Relaxed structures from a DFT study of the aqueous oxidation of the Si-Si bond of SiH-Si at a corner of a ten-atom cage cut from silicon and capped with H, as on a (111) face (a cluster model of silicon) by H2O2; 3 further explicit waters, one-step oxidation

They can include metastable forms and fragments. Learned potentials proposed many of the starting structures.

The reactants' complex (24 H, 5 O and 10 Si atoms, singlet), relaxed in B3LYP-D4 in a continuum of water:
39
pbc="F F F"
Si 3.588 -0.081 -2.189
Si 1.796 -0.203 -3.7
Si 0.535 -2.129 -3.241
Si -0.305 -2.026 -1.051
Si 1.495 -1.894 0.448
Si 2.765 0.03 0.007
Si 1.427 1.947 0.214
Si -0.393 1.811 -1.261
Si 0.441 1.7 -3.454
Si -1.662 -0.121 -0.859
O -1.696 2.242 2.58
O -2.769 2.188 3.544
O -4.12 0.026 2.684
O -0.162 0.225 3.638
O -2.054 -1.734 3.049
H 4.413 1.125 -2.478
H 4.46 -1.278 -2.344
H 2.32 -0.268 -5.096
H -0.594 -2.237 -4.208
H 1.389 -3.339 -3.402
H -1.111 -3.248 -0.763
H 2.354 -3.103 0.304
H 0.993 -1.859 1.85
H 3.905 0.107 0.967
H 2.239 3.151 -0.119
H 0.956 2.091 1.617
H -1.254 3.021 -1.115
H -0.689 1.64 -4.423
H 1.237 2.922 -3.758
H -2.758 -0.199 -1.866
H -2.285 -0.066 0.487
H -3.41 -0.662 2.758
H -1.327 -1.099 3.246
H -4.288 0.105 1.732
H -3.319 1.421 3.215
H -1.059 1.57 2.932
H 0.707 0.075 3.231
H 0.019 0.327 4.587
H -1.781 -2.18 2.233

The products' complex (24 H, 5 O and 10 Si atoms, singlet), relaxed in B3LYP-D4 in a continuum of water:
39
pbc="F F F"
Si 3.519 1.48 0.486
Si 1.279 2.066 0.098
Si 0.672 1.599 -2.124
Si 1.241 -0.572 -2.824
Si 3.461 -1.096 -2.276
Si 3.826 -0.801 0.022
Si 2.372 -2.11 1.324
Si 0.124 -1.41 1.221
Si -0.028 0.891 1.652
Si -0.193 -2.147 -1.838
O -0.553 -1.698 -0.278
O -3.34 -1.016 -0.068
O -3.829 -0.459 2.567
O -4.161 2.202 1.923
O -3.492 1.668 -0.699
H 3.867 1.773 1.904
H 4.424 2.279 -0.386
H 1.102 3.531 0.32
H 1.372 2.572 -3.009
H -0.793 1.807 -2.295
H 1.063 -0.67 -4.303
H 4.394 -0.208 -3.024
H 3.742 -2.503 -2.676
H 5.228 -1.197 0.345
H 2.489 -3.544 0.938
H 2.773 -1.98 2.753
H -0.674 -2.19 2.206
H 0.508 1.147 3.019
H -1.44 1.345 1.606
H -1.486 -2.222 -2.561
H 0.427 -3.498 -1.817
H -2.413 -1.296 -0.183
H -5.095 2.429 2.043
H -3.358 -0.076 -0.375
H -3.019 -0.611 3.078
H -3.606 -0.743 1.642
H -4.076 1.27 2.246
H -3.717 1.96 0.219
H -2.609 2.029 -0.872
